Relaxed structures: amorphous Hf82Zr10La8 oxynitride with 42% N

A learned potential made each cell by melting and quenching, and DFT then relaxed it at 0 K.

A cell of the glass, with its volume free (Hf30La3N25O35Zr4), relaxed in r2SCAN+rVV10:
97
Lattice="10.8358 0 0 0 10.8358 0 0 0 10.8358" pbc="T T T"
Hf 2.451 4.785 0.087
N 4.148 6.435 0.198
N 6.698 4.179 0.701
N 10.049 8.981 0.82
N 2.027 0.615 0.865
N 10.267 0.875 1.015
Hf 3.541 10.054 1.039
N 4.974 0.816 1.126
O 9.182 3.316 1.127
O 4.049 3.569 1.054
N 2.24 8.463 1.088
Hf 0.477 7.333 1.248
N 1.526 3.285 1.278
O 7.265 6.871 1.325
Hf 8.201 8.726 1.548
Hf 8.544 5.199 1.752
O 2.074 5.797 2.01
Hf 0.633 10.257 2.096
N 7.967 10.761 2.138
Hf 2.993 2.011 2.158
Hf 3.567 7.112 2.221
Zr 5.645 4.06 2.406
O 4.626 8.9 2.447
N 10.221 5.98 2.47
Hf 9.294 1.791 2.627
Hf 6.184 0.688 2.795
Hf 0.836 4.325 3.008
O 4.903 5.781 2.994
O 0.601 8.375 3.133
O 7.382 2.269 3.394
O 4.792 2.437 3.364
N 2.487 0.065 3.52
O 7.322 4.827 3.467
N 8.45 8.167 3.513
N 10.339 0.276 3.752
N 2.199 2.866 3.906
N 10.309 3.059 3.995
Hf 3.86 9.573 4.337
N 6.092 10.163 4.348
La 6.539 7.064 4.437
Hf 10.34 7.271 4.4
Hf 8.623 10.017 4.423
O 3.451 7.575 4.472
N 0.883 5.531 4.691
Hf 0.962 1.417 4.83
Hf 7.134 3.398 5.185
Hf 3.803 2.802 5.27
O 9.044 5.833 5.465
O 9.634 8.839 5.688
Hf 10.366 4.343 5.844
N 5.712 2.199 5.938
O 6.143 5.068 6.027
Hf 2.194 6.275 6.026
O 1.02 7.882 6.023
O 8.204 0.352 6.118
Hf 6.055 0.225 6.248
O 4.134 10.258 6.178
O 8.616 2.99 6.346
O 2.617 1.759 6.409
N 3.333 4.429 6.369
O 7.138 8.004 6.54
O 0.264 2.569 6.618
O 0.31 0.075 6.658
Hf 9.627 1.273 7.328
N 0.863 5.217 7.328
Hf 10.825 8.952 7.368
La 7.805 5.857 7.509
Hf 4.633 5.09 7.77
Hf 1.914 3.411 7.864
O 3.608 6.789 7.944
La 2.937 0.002 8.118
N 6.346 10.341 8.118
O 9.694 7.437 8.271
Hf 7.642 8.891 8.272
O 9.286 4.3 8.372
O 9.356 10.221 8.539
O 1.623 8.912 8.576
O 1.563 1.637 8.889
N 6.344 4.434 9.03
O 4.672 1.433 9.102
Hf 10.662 5.713 9.085
O 6.74 7.287 9.119
N 3.534 4.022 9.177
O 9.614 1.857 9.348
O 0.878 3.962 9.685
Hf 2.912 7.787 9.768
Hf 8.289 3.522 10.014
N 4.125 9.514 10.005
Hf 5.774 10.815 10.005
Zr 5.145 3.03 10.177
O 7.278 1.593 10.285
N 1.281 6.49 10.305
Hf 8.912 0.194 10.522
O 9.013 5.481 10.545
O 7.427 9.546 10.478
Zr 6.136 6.134 10.619
Zr 0.738 2.011 10.71

A cell of the glass, with its volume free (Hf32La3N27O36Zr4), relaxed in r2SCAN+rVV10:
102
Lattice="10.9839 0 0 0 10.9839 0 0 0 10.9839" pbc="T T T"
N 2.522 10.896 0.093
O 3.93 5.35 0.174
N 5.231 9.682 0.222
Hf 6.039 5.817 0.422
O 7.471 7.316 0.618
O 8.515 10.004 0.798
Hf 3.93 3.408 0.88
N 5.996 3.759 0.88
O 10.531 5.296 0.867
N 8.575 3.006 1.003
O 1.865 3.238 0.962
La 1.677 5.908 1.329
O 10.911 1.382 1.353
Hf 8.963 0.973 1.528
Hf 1.886 1.128 1.64
N 4.125 1.465 1.588
Hf 9.446 6.786 1.574
Hf 6.848 9.238 1.619
Hf 3.438 9.304 1.596
O 3.353 7.35 2.274
O 7.061 0.256 2.499
Hf 7.363 3.755 2.498
N 0.003 7.474 2.71
O 3.514 4.397 2.778
N 6.24 5.837 2.759
N 5.07 9.488 2.823
N 2.245 10.477 2.862
N 8.177 8.125 2.977
O 8.827 5.157 3.101
O 9.594 10.844 3.234
Hf 5.118 0.895 3.325
O 8.7 2.196 3.39
Hf 4.396 6.048 3.476
O 1.523 2.139 3.719
N 6.173 2.586 3.747
Hf 9.906 8.992 3.735
O 1.285 5.018 4.118
La 10.475 3.289 4.229
Hf 7.723 6.595 4.23
Hf 7.945 0.544 4.482
Hf 2.823 3.497 4.57
Zr 1.861 0.145 4.738
O 3.733 1.609 4.819
Hf 0.493 6.814 4.776
Hf 5.12 9.098 4.77
N 6.02 10.911 5.032
N 0.674 8.988 5.104
O 4.614 4.68 5.212
O 9.552 6.98 5.15
O 3.969 7.209 5.15
N 6.548 7.754 5.519
O 8.784 9.749 5.498
Hf 6.163 3.206 5.638
N 3.399 9.94 5.631
N 0.043 0.806 5.905
O 7.231 4.907 5.943
O 7.863 1.886 6.027
O 2.198 3.732 6.439
N 10.184 3.907 6.574
Hf 2.548 8.319 6.643
Hf 5.328 6.332 6.669
N 1.292 6.66 6.733
Hf 10.638 9.919 6.665
Zr 4.477 0.317 6.828
Hf 7.661 8.798 7.016
N 5.376 2.206 7.259
Hf 10.154 1.938 7.442
O 2.797 1.268 7.518
Hf 8.572 4.757 7.644
Hf 0.719 4.952 7.591
N 6.245 10.215 7.604
O 7.298 6.8 7.752
N 4.194 7.698 7.813
O 9.017 0.126 7.899
N 1.319 9.403 7.862
Hf 7.163 1.208 7.973
O 4.631 4.943 7.998
O 9.552 8.586 7.987
Zr 3.458 3.127 8.08
N 8.38 2.904 8.486
N 10.081 5.861 8.657
N 0.538 1.841 8.881
O 3.991 10.564 8.872
O 2.167 4.603 9
Zr 1.731 0.11 9.129
Hf 0.36 7.891 9.183
Hf 5.345 8.999 9.191
Hf 3.493 6.268 9.34
O 7.463 8.88 9.355
Hf 8.302 6.961 9.596
O 6.331 1.333 9.846
Hf 9.155 10.135 9.862
O 3.854 2.522 9.988
N 7.435 5.148 9.952
O 0.102 9.91 9.962
O 5.249 7.139 10.082
N 1.958 7.273 10.226
O 8.988 1.051 10.418
Hf 7.357 3.094 10.411
Hf 4.531 0.601 10.683
La 10.738 3.185 10.722
O 9.848 7.787 10.696

A cell of the glass, with its volume free (Hf31La3N25O35Zr3), relaxed in r2SCAN+rVV10:
97
Lattice="10.757 0 0 0 10.757 0 0 0 10.757" pbc="T T T"
O 9.981 7.158 0.08
Hf 5.489 9.819 0.143
O 5.606 1.271 0.333
N 2.956 3.437 0.376
N 7.501 6.341 0.357
O 10.559 4.504 0.73
N 7.453 9.801 0.699
Hf 0.443 10.754 0.928
N 7.924 3.612 1.028
O 2.862 6.457 1.027
O 1.749 9.097 0.954
O 9.261 0.978 1.211
O 0.687 2.125 1.31
Hf 8.388 7.984 1.294
Hf 3.988 4.907 1.548
O 3.251 0.961 1.606
N 4.534 8.877 1.579
O 10.03 9.275 1.876
Hf 9.705 2.964 1.994
La 0.662 6.802 2.017
Hf 7.501 5.15 2.406
O 5.596 5.849 2.43
Zr 2.923 9.712 2.526
N 9.042 6.535 2.673
La 5.343 1.496 2.761
Hf 2.089 2.512 2.773
Hf 8.707 10.491 3.003
O 1.348 0.342 3.071
O 0.813 4.151 3.088
N 3.818 3.569 3.206
N 7.615 8.719 3.189
O 8.952 4.066 3.575
O 6.495 3.501 3.702
O 2.093 8.274 3.7
N 9.705 1.63 3.823
La 5.49 7.983 3.789
O 7.196 0.864 3.852
O 4.327 10.318 4.017
Hf 8.819 7.57 4.487
N 9.999 9.632 4.696
O 1.642 2.331 4.813
Hf 8.026 2.58 4.759
Hf 0.432 0.682 4.859
Hf 10.64 4.616 4.863
Hf 4.939 4.079 4.965
O 4.716 6.049 4.979
O 7.664 6.082 5.138
N 10.697 6.63 5.057
Hf 1.052 8.392 5.491
N 4.395 1.924 5.843
O 7.622 8.731 5.957
Hf 4.017 10.529 5.974
N 9.209 3.737 6.232
O 4.709 8.546 6.22
O 6.58 3.648 6.305
N 2.04 10.302 6.314
O 7.902 1.259 6.496
O 1.105 4.441 6.473
Hf 2.57 2.917 6.6
O 2.265 7.126 6.589
Hf 9.023 10.015 6.611
O 10.49 0.909 6.94
N 3.823 4.497 6.929
Hf 4.213 6.554 6.857
Hf 7.87 5.346 7.017
N 10.62 8.816 7.225
Hf 5.911 1.918 7.286
O 5.552 10.689 7.401
N 6.292 6.622 7.592
Hf 6.347 8.77 7.643
Hf 9.314 2.351 7.655
Hf 0.872 6.112 7.73
N 9.543 6.164 8.238
N 2.376 2.551 8.544
N 8.159 9.478 8.503
Hf 1.436 10.093 8.51
N 4.977 2.598 8.947
O 7.715 1.757 9.048
O 7.399 4.516 8.986
O 3.916 6.352 9.042
Hf 9.876 8.233 9.025
Hf 3.615 4.272 9.119
N 1.416 8.02 9.108
O 1.566 4.991 9.188
O 9.952 3.282 9.279
N 5.531 8.337 9.549
N 3.399 10.118 9.597
Hf 6.044 6.37 9.65
N 10.353 10.121 9.888
Hf 8.47 0.094 10.096
O 1.421 0.973 10.083
Hf 3.522 1.391 10.151
Zr 1.047 3.147 10.197
Zr 9.124 5.239 10.215
Hf 6.585 3.021 10.251
Hf 3.067 8.061 10.269
O 5.229 4.675 10.638

A cell of the glass, with its volume free (Hf30La3N25O35Zr4), relaxed in r2SCAN+rVV10:
97
Lattice="10.9623 0 0 0 10.9623 0 0 0 10.9623" pbc="T T T"
O 6.814 8.223 0.056
Hf 5.443 9.862 0.105
Hf 2.977 7.464 0.191
N 1.014 2.205 0.314
O 0.11 5.616 0.265
O 8.486 5.427 0.407
Hf 6.536 6.232 0.351
O 3.88 0.251 0.857
N 1.532 8.748 0.982
Zr 8.439 9.786 1.001
Hf 1.449 4.281 1.073
N 9.834 8.275 1.246
O 4.283 8.483 1.398
N 9.205 2.81 1.579
N 2.752 5.885 1.622
Hf 10.604 1.198 1.658
O 3.099 3.102 1.809
O 6.539 10.391 1.775
Hf 9.873 6.264 1.928
Hf 2.933 9.792 2.133
N 5.998 5.853 2.187
O 1.3 0.011 2.52
Hf 4.359 4.721 2.493
N 9.353 10.618 2.614
N 0.402 4.852 2.821
Hf 0.033 9.251 2.881
O 7.613 8.223 3.093
O 5.171 3.023 3.357
Hf 9.582 3.552 3.47
N 8.727 5.531 3.509
Hf 1.773 6.35 3.563
O 10.788 7.315 3.598
O 2.148 8.47 3.627
Hf 6.27 9.587 3.622
O 4.298 10.431 3.605
La 3.305 1.703 3.775
N 10.665 1.828 3.755
Hf 6.905 6.542 4.038
O 3.565 5.481 4.138
O 8.034 2.363 4.234
Hf 8.992 0.527 4.451
O 5.46 8.027 4.619
O 10.617 10.033 4.815
O 7.131 10.734 5.008
Zr 6.256 2.867 5.087
Hf 9.927 6.219 5.247
O 2.017 3.078 5.269
N 5.894 4.937 5.306
La 3.484 9.256 5.537
Hf 0.642 1.542 5.569
N 1.522 6 5.678
N 2.288 0.47 5.794
O 4.765 1.823 5.911
N 10.046 4.206 5.954
N 8.033 6.671 5.95
Hf 3.975 5.491 6.153
N 9.697 0.901 6.446
N 10.371 7.761 6.705
Hf 1.105 4.209 6.793
Hf 10.603 9.837 6.86
N 7.286 3.034 7.035
Hf 7.163 5.071 6.978
O 1.649 9.163 7.014
N 3.563 7.262 7.147
Zr 3.177 1.637 7.293
Zr 9.305 2.757 7.305
O 3.345 4.005 7.432
Hf 1.322 7.151 7.439
N 0.763 2.305 7.614
O 4.145 10.604 7.562
Hf 8.527 7.762 7.748
La 6.701 10.925 7.7
O 6.525 8.464 7.786
O 8.775 9.749 7.753
O 5.426 5.52 7.896
N 0.702 5.427 8.382
Hf 4.989 7.525 8.543
O 8.13 5.874 8.627
Hf 2.601 9.855 8.731
O 0.381 10.226 8.833
N 2.341 0.846 9.271
O 4.563 2.233 9.293
Hf 4.558 4.206 9.303
N 9.488 3.254 9.422
Hf 0.316 1.31 9.515
Hf 10.046 5.485 9.504
O 9.82 7.577 9.45
O 1.691 7.934 9.453
N 4.101 8.892 9.777
O 6.743 10.861 9.969
O 4.693 6.27 10.245
O 2.955 4.019 10.402
Hf 0.023 8.906 10.497
O 6.249 4.164 10.574
Hf 3.124 1.909 10.838
N 10.042 10.886 10.947
Hf 8.181 3.426 10.954

A cell of the glass, with its volume free (Hf30La3N25O35Zr4), relaxed in r2SCAN+rVV10:
97
Lattice="10.9053 0 0 0 10.9053 0 0 0 10.9053" pbc="T T T"
N 3.132 3.487 0.15
N 10.398 9.526 0.178
O 8.223 0.512 0.258
N 5.466 5.498 0.406
O 5.421 10.845 0.407
Hf 1.451 5.059 0.594
Hf 3.969 7.191 0.668
Hf 9.756 7.43 0.661
N 8.345 5.923 0.785
O 7.673 8.886 0.826
O 5.699 2.642 0.855
N 2.16 0.586 1.099
Hf 1.372 9.618 1.089
Hf 4.119 1.258 1.327
Zr 7.282 4.306 1.276
Hf 4.235 4.171 1.822
Hf 9.276 10.217 1.762
O 0.773 3.147 1.873
N 3.055 5.808 2.015
Hf 6.234 9.916 2.002
O 0.332 5.679 2.314
N 5.01 8.275 2.333
O 9.518 8.203 2.589
N 3.499 2.552 2.837
N 2.017 8.537 2.787
Hf 1.442 1.465 2.919
O 8.502 3.653 2.864
N 0.018 10.706 2.853
N 4.869 0.17 3.042
O 5.947 4.815 2.976
O 7.83 10.737 3.101
Hf 10.533 3.994 3.364
Hf 1.829 6.38 3.681
Hf 5.303 6.742 3.689
Hf 3.666 9.483 3.792
O 2.531 0.345 4.241
Hf 0.725 9.218 4.339
N 10.832 2.162 4.379
Hf 7.428 4.389 4.483
Hf 9.004 7.367 4.517
Hf 4.427 1.695 4.558
Hf 9.455 0.445 4.692
O 9.439 5.173 4.682
N 3.655 6.312 4.753
N 7.035 6.443 4.754
O 5.981 2.996 4.893
N 1.262 4.647 4.948
N 0.212 7.307 4.864
O 5.12 8.601 4.985
O 8.939 9.302 5.039
N 2.486 8.982 5.52
N 3.081 2.689 5.76
O 0.196 10.593 5.826
N 8.077 1.138 5.863
Hf 0.991 2.618 6.07
Zr 3.202 4.74 6.239
Hf 10.89 5.736 6.306
La 6.863 9.953 6.384
N 5.171 0.909 6.478
O 7.523 4.243 6.542
Hf 3.99 7.702 6.534
N 8.933 6.849 6.638
Hf 6.81 2.315 6.834
Hf 6.917 6.245 6.992
O 10.659 3.794 7.12
O 4.861 5.665 7.1
O 2.242 6.467 7.119
Hf 1.805 10.083 7.106
O 5.981 7.986 7.39
O 1.698 1.201 7.563
Hf 3.772 1.877 7.699
Hf 9.745 8.112 7.975
O 8.819 9.889 7.958
N 2.897 3.739 8.147
N 3.31 8.893 8.11
O 0.051 6.409 8.292
O 0.652 9.009 8.283
O 7.959 2.113 8.525
O 5.431 2.697 8.758
O 7.111 5.549 8.89
La 9.18 4.243 8.985
Hf 1.81 7.337 8.975
O 6.439 10.555 9.055
O 3.552 0.7 9.423
Zr 4.197 4.486 9.529
Hf 4.492 9.802 9.533
N 8.718 7.791 9.668
Hf 8.235 9.846 9.848
Hf 6.813 1.725 10.144
La 1.476 2.079 10.062
N 2.969 6.08 10.071
O 0.284 4.024 10.227
O 5.365 8.147 10.346
Zr 6.935 6.836 10.429
O 8.061 3.186 10.768
O 2.855 8.847 10.771
O 0.658 6.923 10.869

A cell of the glass, with its volume free (Hf32La3N27O36Zr4), relaxed in r2SCAN+rVV10:
102
Lattice="10.9981 0 0 0 10.9981 0 0 0 10.9981" pbc="T T T"
Hf 4.972 8.623 0.327
O 9.537 7.356 0.548
La 1.681 0.787 0.641
O 2.934 9.192 0.643
N 10.476 1.917 0.825
Hf 7.049 3.506 0.774
O 8.34 5.082 0.835
O 7.212 1.431 0.861
N 3.973 1.889 1.021
Hf 2.396 5.795 1.129
N 4.3 6.79 1.254
O 9.007 10.109 1.272
Hf 10.239 3.963 1.384
O 6.986 8.072 1.447
Hf 10.871 8.862 1.546
Zr 5.446 0.584 1.729
Hf 9.037 0.949 2.116
O 1.041 4.407 2.057
N 4.942 9.606 2.186
Hf 8.425 6.614 2.313
O 1.09 10.267 2.292
N 1.294 7.444 2.387
O 8.68 3.023 2.511
N 5.956 3.708 2.65
Hf 3.025 8.719 2.734
O 3.23 4.707 2.967
Hf 4.98 5.722 2.966
O 1.935 1.972 3.124
O 9.895 5.457 3.062
N 9.523 8.188 3.169
O 7.188 0.975 3.288
Hf 4.152 2.721 3.529
Hf 6.07 8.435 3.45
O 4.55 0.818 3.651
N 6.893 6.488 3.664
N 10.004 0.277 3.919
Hf 1.106 0.417 4.042
Hf 0.056 6.924 3.966
N 4.267 7.552 3.956
Hf 7.43 2.837 4.144
Hf 1.429 3.816 4.058
O 2.458 9.862 4.323
O 7.185 9.506 4.728
Hf 9.254 9.541 4.708
O 10.811 3.046 5.081
O 4.934 5.255 5.144
O 5.626 2.646 5.175
N 2.997 3.302 5.245
N 1.064 5.559 5.192
O 0.146 8.588 5.315
O 8.171 4.252 5.549
La 5.979 0.364 5.684
O 8.167 1.521 5.696
Hf 6.81 5.816 5.713
O 9.376 6.578 5.736
Hf 3.091 5.985 5.773
N 1.03 0.547 6.082
Hf 10.2 4.744 6.223
Hf 10.087 1.536 6.349
Hf 2.005 9.45 6.267
O 2.872 7.723 6.548
Hf 4.362 3.392 6.793
O 9.059 9.517 6.803
O 3.44 10.612 7.015
N 6.433 7.209 7.055
Zr 10.442 7.64 7.23
O 6.084 4.449 7.315
N 9.739 3.235 7.595
N 3.283 5.039 7.63
O 6.112 10.183 7.749
Hf 1.975 1.172 7.948
Hf 7.4 8.668 7.91
O 6.753 1.726 8.043
N 10.878 5.804 8.004
N 0.864 9 8.018
Hf 7.753 3.473 8.13
N 4.029 1.91 8.239
N 10.757 0.922 8.361
Hf 4.451 10.594 8.826
N 9.227 7.985 8.947
Hf 10.323 10.063 8.929
O 7.869 5.337 9.02
La 5.297 6.027 8.968
Hf 1.627 4.863 9.149
N 1.629 2.766 9.299
O 4.024 8.615 9.354
O 8.336 10.369 9.525
O 2.483 10.917 9.491
Hf 10.405 2.565 9.623
Hf 7.169 0.937 9.797
Hf 9.54 6.004 9.778
O 6.572 8.076 9.83
Zr 1.958 8.655 9.834
N 8.311 2.716 9.999
Hf 3.863 2.904 10.218
O 5.724 3.779 10.293
O 1.541 6.775 10.398
N 10.797 4.518 10.478
N 3.123 4.735 10.574
N 5.584 10.717 10.612
N 0.253 9.649 10.678
Zr 8.197 8.78 10.901
